Relaxed structures: Pnnm CuSe2(101) on I-42d CuAlTe2(110)

4 cells of CuSe2(101) on 3 of CuAlTe2(110), with [010] along [001]; the film is strained by +2.2% and −3.5% in the plane and +1.2% along its normal. The learned potential PET-MAD placed the film on the substrate, for up to three pairs of terminations. DFT then relaxed up to 6 Å on each side of the interface, with the rest of the substrate held and the rest of the film rigid, and the same atoms of each slab alone.

The interface (27 Al, 59 Cu, 64 Se and 54 Te atoms), relaxed in r2SCAN+rVV10:
204
Lattice="-9.7455 6.9338 0 -2.5272 -13.8676 0 0 0 43.2" pbc="T T F"
Te -2.619 -11.302 6.642
Te -5.025 -4.368 6.642
Te -7.431 2.566 6.642
Te -7.523 -7.78 6.984
Te -9.929 -0.847 6.984
Te -2.59 -0.847 6.984
Cu -2.932 -13.56 7.684
Cu -5.338 -6.626 7.684
Cu -7.744 0.307 7.684
Al -10.4 -3.286 7.776
Al -3.061 -3.286 7.776
Al -5.467 3.648 7.776
Cu -3.369 -10.471 8.936
Cu -5.775 -3.537 8.936
Cu -8.181 3.397 8.936
Al -8.622 -6.86 9.148
Al -1.283 -6.86 9.148
Al -3.689 0.074 9.148
Te -6.026 -11.186 9.173
Te -3.714 -7.868 9.157
Te -8.432 -4.252 9.173
Te -1.093 -4.252 9.173
Te -6.12 -0.934 9.157
Te -8.527 5.999 9.157
Te -2.47 -11.269 11.236
Cu -7.375 -10.396 11.218
Te -4.876 -4.335 11.236
Cu -9.781 -3.462 11.218
Cu -2.441 -3.462 11.218
Te -7.282 2.599 11.236
Te -7.423 -7.818 11.307
Al -4.944 -6.968 11.278
Te -9.829 -0.884 11.307
Te -2.49 -0.884 11.307
Al -7.35 -0.034 11.278
Al -0.011 -0.034 11.278
Al -3.73 -10.401 13.395
Te -11.033 -7.77 13.433
Te -3.693 -7.77 13.433
Cu -8.603 -6.934 13.395
Cu -1.264 -6.934 13.395
Te -8.61 -4.364 13.357
Te -1.27 -4.364 13.357
Al -6.136 -3.467 13.395
Te -6.099 -0.836 13.433
Cu -3.67 0 13.395
Te -3.677 2.569 13.357
Al -8.542 3.467 13.395
Te -7.363 -7.77 15.485
Cu -4.933 -6.934 15.522
Al -9.806 -3.467 15.522
Al -2.467 -3.467 15.522
Te -9.769 -0.836 15.485
Te -2.43 -0.836 15.485
Cu -7.339 0 15.522
Cu 0 0 15.522
Al -4.873 3.467 15.522
Te -2.534 -11.298 15.56
Te -4.94 -4.364 15.56
Te -7.346 2.569 15.56
Cu -3.73 -10.401 17.65
Te -3.737 -7.831 17.612
Al -8.603 -6.934 17.65
Al -1.264 -6.934 17.65
Cu -6.136 -3.467 17.65
Te -6.143 -0.898 17.612
Al -3.67 0 17.65
Cu -8.542 3.467 17.65
Te -8.549 6.036 17.612
Te -6.16 -11.237 17.688
Te -8.566 -4.303 17.688
Te -1.226 -4.303 17.688
Te -2.48 -11.25 19.681
Te -4.868 -4.291 19.718
Cu -9.842 -3.404 19.699
Te -7.303 2.65 19.725
Te -7.406 -7.843 19.818
Al -4.938 -6.919 19.777
Cu -2.419 -3.489 19.825
Te -9.816 -0.854 19.835
Te -2.466 -0.913 19.817
Al -7.315 0.025 19.805
Cu -4.856 3.444 19.803
Al -9.73 6.919 19.805
Te -8.689 -4.276 21.775
Al -6.225 -3.422 21.802
Al -3.684 -10.402 21.851
Cu -1.281 -6.92 21.931
Cu -8.582 -6.834 21.861
Te -3.604 2.535 21.86
Te -10.981 -7.796 21.97
Te -3.718 -7.745 21.955
Te -1.248 -4.35 21.962
Te -6.074 -0.808 21.989
Cu -3.571 -0.07 21.981
Al -8.463 3.415 21.97
Cu -5.354 -6.724 23.593
Al -7.288 -10.155 23.911
Te -2.542 -11.246 23.988
Te -5.156 -4.218 24.037
Al -9.788 -3.37 24.045
Te -2.242 -0.909 23.97
Te -7.088 2.455 23.977
Te -7.625 -7.6 24.098
Cu -12.122 -6.893 24.082
Al -2.642 -3.526 24.072
Te -9.948 -0.721 24.091
Cu -7.462 -0.155 24.098
Se -8.444 -4.45 25.635
Se -6.015 -10.297 26.065
Se -10.881 -6.794 26.162
Se -3.979 0.256 26.197
Se -3.091 -8.343 26.34
Se -2.208 -4.714 26.254
Se -7.034 -1.26 26.257
Se -8.922 3.873 26.441
Cu -10.768 0.018 26.584
Cu -5.725 -3.264 26.771
Cu -4.676 -12.12 27.04
Cu -9.472 -8.6 27.04
Cu -6.296 0.937 27.032
Cu -5.309 -7.81 27.052
Cu -1.422 -2.468 27.143
Cu -10.054 -3.73 27.164
Se -4.408 -5.247 27.252
Se -5.521 3.242 27.325
Se -3.752 -1.778 27.394
Se -0.612 -0.128 27.41
Se -8.662 1.729 27.384
Se -2.638 -10.362 27.48
Se -7.536 -7.12 27.472
Se -9.086 -1.491 27.514
Se -1.54 -6.517 29.238
Se -6.428 -3.087 29.239
Se -9.524 -4.726 29.34
Se -5.203 -11.701 29.404
Se -10.102 -8.243 29.435
Se -4.686 -8.204 29.387
Se -0.964 -2.992 29.497
Se -5.804 0.491 29.452
Cu -3.867 -5.787 29.741
Cu -4.445 -1.529 29.845
Cu -9.307 1.934 29.84
Cu -5.001 2.912 29.846
Cu -3.202 -10.118 29.914
Cu -8.067 -6.699 29.857
Cu -8.683 -2.338 29.888
Cu -0.139 -0.571 29.877
Se -6.139 -5.095 30.422
Se -10.984 -1.577 30.431
Se -7.322 3.542 30.443
Se -6.693 -8.622 30.52
Se -11.538 -5.142 30.457
Se -3.031 -3.457 30.483
Se -7.835 0.063 30.512
Se -2.436 0.09 30.46
Se -3.327 -6.352 32.343
Se -8.2 -2.885 32.343
Se -4.5 2.315 32.343
Se -9.373 5.782 32.343
Se -3.905 -9.858 32.35
Se -8.778 -6.391 32.35
Se -5.078 -1.191 32.35
Se -9.95 2.276 32.35
Cu -6.17 -9.176 32.959
Cu -1.948 -8.271 32.956
Cu -11.043 -5.709 32.959
Cu -6.821 -4.804 32.956
Cu -2.47 -3.975 32.959
Cu -7.343 -0.508 32.959
Cu -3.121 0.396 32.956
Cu -7.993 3.863 32.956
Se -3.617 -11.943 33.38
Se -8.49 -8.476 33.38
Se -5.389 -6.759 33.38
Se -10.262 -3.292 33.38
Se -4.79 -3.276 33.38
Se -1.689 -1.559 33.38
Se -9.663 0.191 33.38
Se -6.562 1.908 33.38
Se -5.683 -9.694 35.517
Se -2.592 -7.98 35.517
Se -10.556 -6.227 35.517
Se -7.465 -4.513 35.517
Se -1.983 -4.493 35.517
Se -6.856 -1.026 35.517
Se -3.765 0.687 35.517
Se -8.638 4.154 35.517
Cu -4.16 -11.627 35.754
Cu -9.033 -8.16 35.754
Cu -4.918 -7.174 35.753
Cu -9.791 -3.708 35.753
Cu -5.333 -2.96 35.754
Cu -1.218 -1.974 35.753
Cu -10.205 0.507 35.754
Cu -6.091 1.493 35.753
Se -2.902 -13.566 36.537
Se -7.775 -10.099 36.537
Se -2.287 -10.087 36.54
Se -7.16 -6.62 36.54
Se -4.075 -4.899 36.537
Se -8.947 -1.432 36.537
Se -3.46 -1.42 36.54
Se -8.333 2.047 36.54

The strained slab of Pnnm CuSe2(101) alone (32 Cu and 64 Se atoms), relaxed in r2SCAN+rVV10:
96
Lattice="-9.7455 6.9338 0 -2.5272 -13.8676 0 0 0 24" pbc="T T F"
Se -5.933 -10.032 6.865
Se -2.845 -8.307 6.888
Se -10.806 -6.566 6.865
Se -7.718 -4.841 6.887
Se -2.232 -4.832 6.865
Se -7.104 -1.365 6.865
Se -4.018 0.36 6.888
Se -8.891 3.827 6.888
Cu -4.681 -11.974 7.638
Cu -9.555 -8.508 7.638
Cu -5.095 -7.781 7.641
Cu -9.967 -4.315 7.641
Cu -5.854 -3.309 7.638
Cu -1.395 -2.58 7.642
Cu -10.725 0.159 7.638
Cu -6.268 0.886 7.642
Se -2.543 -10.413 7.916
Se -7.415 -6.947 7.915
Se -4.315 -5.242 7.9
Se -9.188 -1.775 7.9
Se -3.716 -1.746 7.916
Se -0.617 -0.041 7.901
Se -8.589 1.721 7.915
Se -5.489 3.425 7.901
Se -5.195 -11.659 10.022
Se -10.067 -8.192 10.021
Se -4.616 -8.157 10.026
Se -1.495 -6.459 10.021
Se -9.489 -4.69 10.026
Se -6.367 -2.992 10.021
Se -0.916 -2.957 10.027
Se -5.789 0.51 10.026
Cu -3.172 -10.131 10.435
Cu -8.045 -6.664 10.435
Cu -3.838 -5.744 10.423
Cu -8.711 -2.276 10.422
Cu -4.344 -1.464 10.435
Cu -0.138 -0.543 10.423
Cu -9.217 2.003 10.435
Cu -5.011 2.924 10.423
Se -6.665 -8.601 11.063
Se -11.537 -5.134 11.064
Se -6.117 -5.073 11.065
Se -2.965 -3.401 11.064
Se -10.99 -1.605 11.065
Se -7.837 0.066 11.064
Se -2.417 0.128 11.065
Se -7.29 3.595 11.065
Se -3.891 -9.831 12.963
Se -8.764 -6.364 12.963
Se -3.313 -6.325 12.956
Se -8.186 -2.858 12.956
Se -5.064 -1.163 12.963
Se -9.936 2.303 12.963
Se -4.486 2.343 12.956
Se -9.359 5.809 12.956
Cu -6.156 -9.149 13.572
Cu -1.934 -8.244 13.569
Cu -11.029 -5.682 13.572
Cu -6.807 -4.777 13.569
Cu -2.456 -3.948 13.572
Cu -7.329 -0.481 13.572
Cu -3.107 0.423 13.569
Cu -7.979 3.89 13.569
Se -3.603 -11.916 13.993
Se -8.476 -8.449 13.993
Se -5.375 -6.732 13.993
Se -10.248 -3.265 13.993
Se -4.776 -3.249 13.993
Se -1.675 -1.532 13.993
Se -9.649 0.218 13.993
Se -6.548 1.935 13.993
Se -5.669 -9.666 16.13
Se -2.578 -7.953 16.131
Se -10.542 -6.2 16.13
Se -7.451 -4.486 16.131
Se -1.969 -4.466 16.13
Se -6.842 -0.999 16.13
Se -3.751 0.715 16.131
Se -8.624 4.181 16.131
Cu -4.146 -11.6 16.367
Cu -9.019 -8.133 16.367
Cu -4.904 -7.147 16.366
Cu -9.777 -3.68 16.366
Cu -5.319 -2.932 16.367
Cu -1.204 -1.947 16.366
Cu -10.191 0.534 16.367
Cu -6.077 1.52 16.366
Se -2.888 -13.539 17.15
Se -7.761 -10.072 17.15
Se -2.273 -10.06 17.153
Se -7.146 -6.593 17.153
Se -4.061 -4.871 17.15
Se -8.934 -1.404 17.15
Se -3.446 -1.393 17.153
Se -8.319 2.074 17.153
